Relaxed structures: SrMgAu

Films of SrMgAu with (001) faces were cut to different thicknesses. Each has the bulk's composition, and bare surfaces. The in-plane lattice was held at the bulk's, and all atoms relaxed.

The (001) surface of SrMgAu (Pnma), 4.5 Å film, relaxed in r2SCAN (VASP):
6
Lattice="7.7962 0 0 0 4.4843 0 0 0 16.1468" pbc="T T F"
Sr 4.338 3.363 6.476
Mg 0.817 1.121 7.169
Au 5.985 1.121 7.863
Au 1.811 3.363 8.284
Mg 6.98 3.363 8.978
Sr 3.458 1.121 9.671

The (001) surface of SrMgAu (Pnma), 4.5 Å film, relaxed in PBEsol (VASP):
6
Lattice="7.7169 0 0 0 4.4645 0 0 0 16.1468" pbc="T T F"
Sr 4.285 3.348 6.489
Mg 0.819 1.116 7.163
Au 5.905 1.116 7.842
Au 1.812 3.348 8.304
Mg 6.898 3.348 8.984
Sr 3.431 1.116 9.657

The (001) surface of SrMgAu (Pnma), 8.9 Å film, relaxed in r2SCAN (VASP):
12
Lattice="7.7962 0 0 0 4.4843 0 0 0 20.5977" pbc="T T F"
Sr 3.826 3.363 6.335
Au 5.97 1.121 7.221
Mg 0.98 1.121 7.461
Mg 6.774 3.363 8.451
Au 1.751 3.363 8.918
Sr 4.087 1.121 9.656
Sr 0.189 1.121 10.942
Au 5.649 3.363 11.68
Mg 2.875 3.363 12.147
Mg 4.878 1.121 13.137
Au 2.072 1.121 13.376
Sr 7.725 3.363 14.263

The (001) surface of SrMgAu (Pnma), 8.9 Å film, relaxed in PBEsol (VASP):
12
Lattice="7.7169 0 0 0 4.4645 0 0 0 20.5977" pbc="T T F"
Sr 3.799 3.348 6.407
Au 5.908 1.116 7.26
Mg 0.979 1.116 7.505
Mg 6.671 3.348 8.562
Au 1.754 3.348 8.992
Sr 4.039 1.116 9.657
Sr 0.181 1.116 10.94
Au 5.612 3.348 11.606
Mg 2.813 3.348 12.035
Mg 4.837 1.116 13.092
Au 2.049 1.116 13.338
Sr 7.658 3.348 14.19

The (001) surface of SrMgAu (Pnma), 13.4 Å film, relaxed in r2SCAN (VASP):
18
Lattice="7.7962 0 0 0 4.4843 0 0 0 25.0486" pbc="T T F"
Sr 3.841 3.363 6.306
Au 5.993 1.121 7.195
Mg 0.999 1.121 7.453
Mg 6.776 3.363 8.5
Au 1.769 3.363 8.937
Sr 4.109 1.121 9.599
Sr 0.255 1.121 10.908
Au 5.648 3.363 11.467
Mg 2.847 3.363 12.025
Mg 4.95 1.121 13.023
Au 2.148 1.121 13.581
Sr 7.541 3.363 14.14
Sr 3.687 3.363 15.45
Au 6.027 1.121 16.112
Mg 1.02 1.121 16.549
Mg 6.797 3.363 17.596
Au 1.803 3.363 17.854
Sr 3.955 1.121 18.743

The (001) surface of SrMgAu (Pnma), 13.4 Å film, relaxed in PBEsol (VASP):
18
Lattice="7.7169 0 0 0 4.4645 0 0 0 25.0486" pbc="T T F"
Sr 3.818 3.348 6.414
Au 5.932 1.116 7.258
Mg 1.004 1.116 7.518
Mg 6.689 3.348 8.612
Au 1.773 3.348 9.027
Sr 4.066 1.116 9.648
Sr 0.25 1.116 10.946
Au 5.603 3.348 11.459
Mg 2.801 3.348 12.001
Mg 4.916 1.116 13.048
Au 2.114 1.116 13.59
Sr 7.466 3.348 14.103
Sr 3.651 3.348 15.4
Au 5.944 1.116 16.021
Mg 1.028 1.116 16.437
Mg 6.713 3.348 17.53
Au 1.785 3.348 17.791
Sr 3.899 1.116 18.635

The (001) surface of SrMgAu (Pnma), 17.8 Å film, relaxed in r2SCAN (VASP):
24
Lattice="7.7962 0 0 0 4.4843 0 0 0 29.4995" pbc="T T F"
Sr 3.846 3.363 6.303
Au 6.007 1.121 7.166
Mg 0.998 1.121 7.44
Mg 6.78 3.363 8.486
Au 1.765 3.363 8.926
Sr 4.111 1.121 9.576
Sr 0.248 1.121 10.891
Au 5.64 3.363 11.402
Mg 2.835 3.363 11.98
Mg 4.923 1.121 13.014
Au 2.124 1.121 13.573
Sr 7.499 3.363 14.092
Sr 3.601 3.363 15.407
Au 6.023 1.121 15.926
Mg 1.024 1.121 16.486
Mg 6.733 3.363 17.519
Au 1.742 3.363 18.097
Sr 4.146 1.121 18.608
Sr 0.213 1.121 19.923
Au 5.664 3.363 20.574
Mg 2.882 3.363 21.014
Mg 4.896 1.121 22.059
Au 2.109 1.121 22.334
Sr 7.744 3.363 23.197

The (001) surface of SrMgAu (Pnma), 17.8 Å film, relaxed in PBEsol (VASP):
24
Lattice="7.7169 0 0 0 4.4645 0 0 0 29.4995" pbc="T T F"
Sr 3.816 3.348 6.423
Au 5.935 1.116 7.249
Mg 0.993 1.116 7.526
Mg 6.686 3.348 8.613
Au 1.761 3.348 9.031
Sr 4.06 1.116 9.648
Sr 0.238 1.116 10.955
Au 5.594 3.348 11.428
Mg 2.79 3.348 11.991
Mg 4.895 1.116 13.058
Au 2.098 1.116 13.606
Sr 7.435 3.348 14.104
Sr 3.577 3.348 15.396
Au 5.956 1.116 15.894
Mg 1.036 1.116 16.441
Mg 6.648 3.348 17.509
Au 1.736 3.348 18.071
Sr 4.097 1.116 18.544
Sr 0.202 1.116 19.852
Au 5.62 3.348 20.468
Mg 2.828 3.348 20.886
Mg 4.852 1.116 21.973
Au 2.076 1.116 22.251
Sr 7.675 3.348 23.076
